Relaxed crystal structures

Ti11O18 (P1), relaxed in r2SCAN:
{"group": "P1", "cell": {"a": 5.461, "b": 7.426, "c": 8.738, "alpha": 113.06, "beta": 105.59, "gamma": 95.95}, "sites": [["Ti", "1a", 0, 0, 0], ["Ti", "1a", 0.0004, 0.4957, 0.9963], ["Ti", "1a", 0.2745, 0.8577, 0.3482], ["Ti", "1a", 0.2803, 0.3654, 0.334], ["Ti", "1a", 0.3305, 0.3338, 0.6613], ["Ti", "1a", 0.6012, 0.1745, 0.9787], ["Ti", "1a", 0.6036, 0.6891, 0.9905], ["Ti", "1a", 0.6592, 0.6595, 0.3269], ["Ti", "1a", 0.6613, 0.1647, 0.3304], ["Ti", "1a", 0.9524, 0.0161, 0.669], ["Ti", "1a", 0.9599, 0.5402, 0.6655], ["O", "1a", 0.0091, 0.303, 0.1038], ["O", "1a", 0.0301, 0.3294, 0.4541], ["O", "1a", 0.0342, 0.3192, 0.7664], ["O", "1a", 0.2293, 0.044, 0.5551], ["O", "1a", 0.2367, 0.0416, 0.8808], ["O", "1a", 0.2637, 0.0508, 0.2298], ["O", "1a", 0.3351, 0.6291, 0.7782], ["O", "1a", 0.3496, 0.6452, 0.4122], ["O", "1a", 0.3672, 0.6591, 0.1215], ["O", "1a", 0.5742, 0.3616, 0.2217], ["O", "1a", 0.5795, 0.3676, 0.5401], ["O", "1a", 0.5989, 0.387, 0.8922], ["O", "1a", 0.6801, 0.9686, 0.4373], ["O", "1a", 0.6966, 0.9882, 0.1006], ["O", "1a", 0.7264, 0.0089, 0.7957], ["O", "1a", 0.9034, 0.7178, 0.5539], ["O", "1a", 0.9056, 0.6984, 0.8937], ["O", "1a", 0.9068, 0.6992, 0.2041]]}

Ti10O13 (C2/m), relaxed in r2SCAN:
{"group": "C2/m", "cell": {"a": 9.255, "b": 4.12, "c": 12.054, "beta": 94.38}, "sites": [["Ti", "4i", 0.0512, 0, 0.3745], ["Ti", "4i", 0.1168, 0, 0.1562], ["Ti", "4i", 0.1923, 0, 0.9288], ["Ti", "4i", 0.3303, 0, 0.4598], ["Ti", "4i", 0.437, 0, 0.2306], ["O", "2a", 0, 0, 0], ["O", "4i", 0.0801, 0, 0.7732], ["O", "4i", 0.1416, 0, 0.5405], ["O", "4i", 0.2395, 0, 0.3036], ["O", "4i", 0.3141, 0, 0.0795], ["O", "4i", 0.379, 0, 0.8481], ["O", "4i", 0.463, 0, 0.6107]]}

Ti11O14 (C2/m), relaxed in r2SCAN:
{"group": "C2/m", "cell": {"a": 5.051, "b": 20.517, "c": 5.099, "beta": 108.73}, "sites": [["Ti", "2a", 0, 0, 0], ["Ti", "4g", 0, 0.2835, 0], ["Ti", "4g", 0, 0.4331, 0], ["Ti", "4h", 0, 0.0756, 0.5], ["Ti", "4h", 0, 0.2063, 0.5], ["Ti", "4h", 0, 0.3637, 0.5], ["O", "4i", 0.241, 0, 0.7363], ["O", "8j", 0.2393, 0.2849, 0.7327], ["O", "8j", 0.2478, 0.0702, 0.2473], ["O", "8j", 0.2407, 0.3587, 0.2307]]}
